Relaxed structures from a DFT study of CH3NC(CH3)NCH adsorbed on Co/Si-terminated CoSi(100)

They can include metastable forms and reference structures, such as a clean host or a free molecule. Learned potentials proposed many of the starting structures, and made any amorphous part.

A slab (C4Co48H7N2Si48), relaxed in rev-vdW-DF2 with the first 48 atoms held:
109
Lattice="12.4992 0 0 -3.1248 9.3744 0 0 0 25" pbc="T T F"
Co 0 2.219 6
Co 6.25 2.219 6
Co 3.125 5.344 6
Co 9.374 5.344 6
Co 0 8.469 6
Co 6.25 8.469 6
Si 0.983 0 6.055
Si 7.232 0 6.055
Si 4.107 3.125 6.055
Si 10.357 3.125 6.055
Si 0.983 6.25 6.055
Si 7.232 6.25 6.055
Si 4.687 0.58 6.874
Si 10.937 0.58 6.874
Co 2.468 1.562 6.929
Co 8.718 1.562 6.929
Si 1.562 3.704 6.874
Si 7.812 3.704 6.874
Co -0.657 4.687 6.929
Co 5.593 4.687 6.929
Si -1.562 6.829 6.874
Si 4.687 6.829 6.874
Co 2.468 7.812 6.929
Co 8.718 7.812 6.929
Co 4.687 2.468 8.21
Co 10.937 2.468 8.21
Co 1.562 5.593 8.21
Co 7.812 5.593 8.21
Co -1.562 8.718 8.21
Co 4.687 8.718 8.21
Si 0.58 1.562 8.264
Si 6.829 1.562 8.264
Si 3.704 4.687 8.264
Si 9.954 4.687 8.264
Si 0.58 7.812 8.264
Si 6.829 7.812 8.264
Co 5.344 0 9.139
Co 11.594 0 9.139
Si 3.125 0.983 9.084
Si 9.374 0.983 9.084
Co 2.219 3.125 9.139
Co 8.469 3.125 9.139
Si 0 4.107 9.084
Si 6.25 4.107 9.084
Co -0.906 6.25 9.139
Co 5.344 6.25 9.139
Si 3.125 7.232 9.084
Si 9.374 7.232 9.084
Co 0.012 2.219 10.426
Co 6.26 2.222 10.427
Co 9.388 5.339 10.428
Co 3.141 5.353 10.425
Co 0.009 8.468 10.424
Co 6.272 8.463 10.417
Si 7.236 0 10.468
Si 4.11 3.128 10.49
Si 10.359 3.124 10.496
Si 7.235 6.246 10.494
Si 0.986 6.252 10.499
Si -2.143 9.372 10.495
Si 4.701 0.572 11.329
Si 10.943 0.564 11.304
Co 2.477 1.544 11.301
Co 8.733 1.529 11.303
Si 1.571 3.703 11.302
Si 7.82 3.683 11.308
Co -0.63 4.665 11.315
Co 5.605 4.672 11.336
Si -1.557 6.819 11.306
Si 4.718 6.799 11.313
Co 2.46 7.816 11.327
Co 8.736 7.781 11.313
Co 4.716 8.699 12.543
Co 4.726 2.494 12.606
Co 10.977 2.482 12.611
Co 1.628 5.624 12.632
Co 7.858 5.595 12.606
Co -1.512 8.742 12.619
Si 6.843 1.506 12.827
Si 9.981 4.658 12.845
Si 0.606 1.552 12.857
Si 3.749 4.675 12.867
Si 0.601 7.798 12.851
Si 6.852 7.772 12.868
Si 3.195 0.968 13.441
Co 8.461 3.039 13.409
Co 2.211 3.087 13.406
Co -0.918 6.196 13.414
Co 8.454 9.317 13.405
Si 9.458 0.911 13.461
Si 6.365 4.024 13.499
Si 0.098 4.07 13.468
Co 5.402 6.108 13.546
Si 3.174 7.201 13.471
Si 9.465 7.194 13.474
Co 2.204 9.294 13.551
C 4.836 6.587 15.218
N 3.635 7.222 15.249
N 2.484 9.174 15.509
H 5.182 1.825 15.811
C 3.188 8.231 16.086
H 5.417 6.58 16.16
C 5.052 0.869 16.336
H 3.968 0.709 16.462
H 5.52 0.94 17.327
C 3.566 8.183 17.537
H 4.112 7.259 17.757
H 4.202 9.037 17.814
H 2.67 8.211 18.174

A slab (C4Co48H7N2Si48), relaxed in rev-vdW-DF2 with the first 48 atoms held:
109
Lattice="12.4992 0 0 -3.1248 9.3744 0 0 0 25" pbc="T T F"
Co 0 2.219 6
Co 6.25 2.219 6
Co 3.125 5.344 6
Co 9.374 5.344 6
Co 0 8.469 6
Co 6.25 8.469 6
Si 0.983 0 6.055
Si 7.232 0 6.055
Si 4.107 3.125 6.055
Si 10.357 3.125 6.055
Si 0.983 6.25 6.055
Si 7.232 6.25 6.055
Si 4.687 0.58 6.874
Si 10.937 0.58 6.874
Co 2.468 1.562 6.929
Co 8.718 1.562 6.929
Si 1.562 3.704 6.874
Si 7.812 3.704 6.874
Co -0.657 4.687 6.929
Co 5.593 4.687 6.929
Si -1.562 6.829 6.874
Si 4.687 6.829 6.874
Co 2.468 7.812 6.929
Co 8.718 7.812 6.929
Co 4.687 2.468 8.21
Co 10.937 2.468 8.21
Co 1.562 5.593 8.21
Co 7.812 5.593 8.21
Co -1.562 8.718 8.21
Co 4.687 8.718 8.21
Si 0.58 1.562 8.264
Si 6.829 1.562 8.264
Si 3.704 4.687 8.264
Si 9.954 4.687 8.264
Si 0.58 7.812 8.264
Si 6.829 7.812 8.264
Co 5.344 0 9.139
Co 11.594 0 9.139
Si 3.125 0.983 9.084
Si 9.374 0.983 9.084
Co 2.219 3.125 9.139
Co 8.469 3.125 9.139
Si 0 4.107 9.084
Si 6.25 4.107 9.084
Co -0.906 6.25 9.139
Co 5.344 6.25 9.139
Si 3.125 7.232 9.084
Si 9.374 7.232 9.084
Co 0.019 2.217 10.424
Co 6.267 2.228 10.43
Co 3.133 5.341 10.422
Co 9.393 5.335 10.417
Co 0.01 8.464 10.428
Co 6.264 8.483 10.42
Si 7.236 0.006 10.489
Si 4.109 3.128 10.5
Si 10.366 3.124 10.484
Si 0.982 6.246 10.499
Si 7.229 6.253 10.481
Si -2.141 9.372 10.497
Si 4.693 0.573 11.305
Si 10.955 0.564 11.301
Co 2.491 1.537 11.312
Co 8.728 1.559 11.347
Si 1.573 3.697 11.306
Si 7.852 3.684 11.309
Co -0.637 4.658 11.312
Co 5.591 4.683 11.339
Si -1.562 6.811 11.305
Si 4.692 6.831 11.295
Co 2.476 7.793 11.307
Co 8.723 7.779 11.307
Co 4.75 2.493 12.624
Co 10.99 2.478 12.596
Co 1.617 5.618 12.626
Co 7.833 5.581 12.563
Co -1.523 8.727 12.61
Co 4.722 8.726 12.6
Si 6.866 1.524 12.845
Si 9.961 4.641 12.837
Si 0.599 7.789 12.848
Si 0.616 1.544 12.856
Si 3.741 4.677 12.872
Si 6.85 7.773 12.887
Co 2.218 3.075 13.405
Co -0.931 6.183 13.411
Co 2.202 9.325 13.42
Co 8.473 9.307 13.399
Si 3.217 0.948 13.469
Si 9.494 0.892 13.462
Si 6.373 3.993 13.455
Si 0.097 4.065 13.47
Si 3.2 7.215 13.469
Si 9.45 7.168 13.465
Co 8.503 2.991 13.562
Co 5.309 6.205 13.552
N 6.365 4.385 15.243
C 5.727 5.586 15.23
N 8.354 3.292 15.497
H 10.38 2.838 15.757
C 7.381 3.951 16.077
H 5.705 6.141 16.187
C 9.449 2.792 16.334
H 9.267 1.734 16.591
H 9.576 3.371 17.259
C 7.317 4.304 17.534
H 6.343 4.746 17.772
H 8.103 5.026 17.808
H 7.452 3.409 18.157

A slab (C4Co48H7N2Si48), relaxed in rev-vdW-DF2 with the first 48 atoms held:
109
Lattice="12.4992 0 0 -3.1248 9.3744 0 0 0 25" pbc="T T F"
Co 0 2.219 6
Co 6.25 2.219 6
Co 3.125 5.344 6
Co 9.374 5.344 6
Co 0 8.469 6
Co 6.25 8.469 6
Si 0.983 0 6.055
Si 7.232 0 6.055
Si 4.107 3.125 6.055
Si 10.357 3.125 6.055
Si 0.983 6.25 6.055
Si 7.232 6.25 6.055
Si 4.687 0.58 6.874
Si 10.937 0.58 6.874
Co 2.468 1.562 6.929
Co 8.718 1.562 6.929
Si 1.562 3.704 6.874
Si 7.812 3.704 6.874
Co -0.657 4.687 6.929
Co 5.593 4.687 6.929
Si -1.562 6.829 6.874
Si 4.687 6.829 6.874
Co 2.468 7.812 6.929
Co 8.718 7.812 6.929
Co 4.687 2.468 8.21
Co 10.937 2.468 8.21
Co 1.562 5.593 8.21
Co 7.812 5.593 8.21
Co -1.562 8.718 8.21
Co 4.687 8.718 8.21
Si 0.58 1.562 8.264
Si 6.829 1.562 8.264
Si 3.704 4.687 8.264
Si 9.954 4.687 8.264
Si 0.58 7.812 8.264
Si 6.829 7.812 8.264
Co 5.344 0 9.139
Co 11.594 0 9.139
Si 3.125 0.983 9.084
Si 9.374 0.983 9.084
Co 2.219 3.125 9.139
Co 8.469 3.125 9.139
Si 0 4.107 9.084
Si 6.25 4.107 9.084
Co -0.906 6.25 9.139
Co 5.344 6.25 9.139
Si 3.125 7.232 9.084
Si 9.374 7.232 9.084
Co 0.015 2.22 10.422
Co 6.261 2.216 10.419
Co 3.132 5.337 10.422
Co 9.383 5.343 10.427
Co 0.015 8.476 10.43
Co 6.261 8.466 10.425
Si 0.991 0.004 10.493
Si 4.104 3.117 10.494
Si 10.359 3.128 10.492
Si 0.978 6.237 10.499
Si 7.232 6.251 10.494
Si 4.106 9.373 10.496
Si 4.703 0.562 11.3
Si 10.935 0.573 11.298
Co 8.734 1.535 11.309
Si 1.566 3.695 11.316
Si 7.815 3.693 11.3
Co -0.644 4.665 11.319
Co 5.606 4.655 11.308
Si -1.56 6.835 11.291
Si 4.696 6.816 11.297
Co 2.486 7.766 11.307
Co 8.735 7.796 11.305
Co 2.491 1.544 11.365
Co 4.724 2.467 12.599
Co 10.995 2.5 12.599
Co 1.582 5.59 12.626
Co 7.851 5.615 12.611
Co 4.74 8.73 12.607
Co -1.508 8.755 12.621
Si 0.59 1.56 12.749
Si 3.717 4.674 12.802
Si 9.981 4.684 12.82
Si 6.86 1.552 12.853
Si 0.627 7.781 12.863
Si 6.863 7.795 12.851
Co 8.468 3.077 13.401
Co -0.934 6.24 13.38
Co 5.334 6.187 13.402
Co 2.258 9.298 13.374
Co 8.462 9.335 13.404
Si 9.48 0.958 13.469
Co 2.22 3.108 13.512
Si 6.343 4.058 13.467
Si 3.221 7.17 13.462
Si 9.461 7.216 13.46
Si 3.254 0.821 13.578
Si 0.045 4.128 13.647
C 2.894 1.919 15.072
N 1.747 2.632 15.229
N -0.254 3.645 15.421
H 3.767 2.266 15.649
H 10.467 4.715 15.634
C 0.662 2.802 15.945
H 10.374 3.045 16.248
C 11.024 3.933 16.166
H -0.482 1.463 17.158
C 0.444 2.055 17.221
H -1.243 4.307 17.175
H 1.288 1.379 17.404
H 0.342 2.742 18.075

A slab (C4Co48H7N2Si48), relaxed in rev-vdW-DF2 with the first 48 atoms held:
109
Lattice="12.4992 0 0 -3.1248 9.3744 0 0 0 25" pbc="T T F"
Co 0 2.219 6
Co 6.25 2.219 6
Co 3.125 5.344 6
Co 9.374 5.344 6
Co 0 8.469 6
Co 6.25 8.469 6
Si 0.983 0 6.055
Si 7.232 0 6.055
Si 4.107 3.125 6.055
Si 10.357 3.125 6.055
Si 0.983 6.25 6.055
Si 7.232 6.25 6.055
Si 4.687 0.58 6.874
Si 10.937 0.58 6.874
Co 2.468 1.562 6.929
Co 8.718 1.562 6.929
Si 1.562 3.704 6.874
Si 7.812 3.704 6.874
Co -0.657 4.687 6.929
Co 5.593 4.687 6.929
Si -1.562 6.829 6.874
Si 4.687 6.829 6.874
Co 2.468 7.812 6.929
Co 8.718 7.812 6.929
Co 4.687 2.468 8.21
Co 10.937 2.468 8.21
Co 1.562 5.593 8.21
Co 7.812 5.593 8.21
Co -1.562 8.718 8.21
Co 4.687 8.718 8.21
Si 0.58 1.562 8.264
Si 6.829 1.562 8.264
Si 3.704 4.687 8.264
Si 9.954 4.687 8.264
Si 0.58 7.812 8.264
Si 6.829 7.812 8.264
Co 5.344 0 9.139
Co 11.594 0 9.139
Si 3.125 0.983 9.084
Si 9.374 0.983 9.084
Co 2.219 3.125 9.139
Co 8.469 3.125 9.139
Si 0 4.107 9.084
Si 6.25 4.107 9.084
Co -0.906 6.25 9.139
Co 5.344 6.25 9.139
Si 3.125 7.232 9.084
Si 9.374 7.232 9.084
Co 0.018 2.215 10.429
Co 3.123 5.336 10.401
Co 9.38 5.337 10.421
Co 0.019 8.477 10.428
Co 6.268 8.47 10.424
Si 0.986 0.011 10.494
Si 7.233 0.008 10.494
Co 6.241 2.218 10.452
Si 4.1 3.099 10.537
Si 10.361 3.122 10.492
Si 7.229 6.243 10.504
Si 0.976 6.252 10.467
Si 4.7 0.597 11.312
Si 10.954 0.569 11.303
Co 8.742 1.532 11.307
Si 1.554 3.691 11.304
Si 7.834 3.689 11.292
Co -0.647 4.663 11.308
Si -1.566 6.81 11.3
Si 4.702 6.847 11.262
Co 2.491 7.78 11.279
Co 8.732 7.784 11.313
Co 2.501 1.549 11.379
Co 5.616 4.634 11.351
Co 11.006 2.495 12.608
Si 3.683 4.802 12.648
Co 1.575 5.628 12.581
Co 7.845 5.588 12.626
Co -1.544 8.71 12.595
Co 4.751 8.764 12.607
Si 0.633 1.596 12.849
Co 4.74 2.499 12.78
Si 9.986 4.678 12.848
Si 0.615 7.747 12.805
Si 6.882 1.545 12.872
Si 6.882 7.804 12.877
Co 5.315 6.244 13.332
Co 8.502 3.062 13.387
Co -0.932 6.201 13.426
Si 3.231 7.204 13.44
Co 2.25 9.281 13.357
Co 8.486 9.34 13.401
Si 3.195 0.672 13.478
Si 9.499 0.947 13.469
Co 2.213 3.24 13.508
Si 6.395 4.034 13.54
Si 0.077 4.106 13.505
Si 9.443 7.189 13.477
N 3.968 2.798 14.63
C 2.881 1.918 14.828
N 5.649 4.238 15.237
C 4.508 3.613 15.567
H 2.407 1.826 15.812
H 7.296 5.397 15.776
C 6.347 5.071 16.222
H 5.762 5.97 16.478
H 2.814 3.516 16.881
C 3.867 3.815 16.903
H 6.56 4.502 17.14
H 3.916 4.874 17.192
H 4.381 3.232 17.685
